Relaxed point defects in KAlTe2 (I-42d)

Each is one defect in a periodic cell, named by the atoms that it adds and removes. Nearby atoms may have rearranged, and its site needn't be the most stable one. Unless it was free, the lattice is the bulk crystal's, which may come from another functional.

One Al vacancy (Al15K16Te32, net moment 1 μB), relaxed in r2SCAN+rVV10:
63
Lattice="7.8472 7.8472 -9.1372 15.6944 15.6944 0 7.8472 -7.8472 9.1372" pbc="T T T"
K 7.847 7.847 -8.388
Te 18.25 17.473 -8.17
Te 10.585 9.909 -8.057
K 15.76 11.977 -6.933
K 23.607 19.805 -6.763
Al 11.792 8.005 -6.712
Te 21.662 17.069 -5.862
Te 13.891 9.253 -5.783
Te 17.782 14.43 -5.537
Te 9.857 6.801 -5.409
K 3.986 3.954 -4.596
Al 15.694 15.694 -4.569
K 11.741 3.986 -4.541
Al 15.694 7.847 -4.49
Te 6.801 5.837 -3.728
Te 14.43 13.607 -3.6
Te 22.136 13.891 -3.354
Te 24.948 17.497 -3.354
Te 14.319 5.968 -3.275
Te 17.069 9.726 -3.275
Al 8.005 3.902 -2.425
K 11.584 7.913 -2.374
Al 15.701 3.963 -2.286
Al 15.688 11.731 -2.286
K 19.412 15.76 -2.204
Te 5.873 2.742 -1.368
Te 25.515 12.953 -1.368
Te 17.703 5.292 -1.248
Te 13.686 10.403 -1.248
Te 9.909 5.109 -1.08
Te 21.48 10.585 -1.08
Te 13.915 2.555 -0.967
Te 17.473 13.139 -0.967
K 7.847 7.847 -0.749
Al 11.701 11.635 -0.096
K 7.847 0 0
K 15.694 7.847 0
Al 11.907 3.854 0.096
Al 19.482 11.84 0.096
Te 20.986 6.068 0.967
Te 28.651 13.633 1.08
Te 13.139 5.839 1.248
Te 18.25 9.856 1.248
Te 10.589 1.974 1.368
Te 20.8 13.721 1.368
K 23.476 11.565 2.204
Al 11.81 7.841 2.286
Al 19.579 7.853 2.286
Al 11.749 -0.158 2.425
K 15.629 3.737 2.374
Te 17.574 6.472 3.275
Te 9.65 -1.406 3.354
Te 21.454 9.111 3.6
Te 13.684 1.046 3.728
K 19.556 3.894 4.541
Al 15.694 7.847 4.49
K 11.801 3.862 4.596
Te 16.741 2.01 5.409
Te 24.806 9.934 5.537
Al 15.536 3.945 6.712
K 11.958 -0.066 6.763
K 19.824 7.782 6.933
Al 11.84 -3.788 9.041
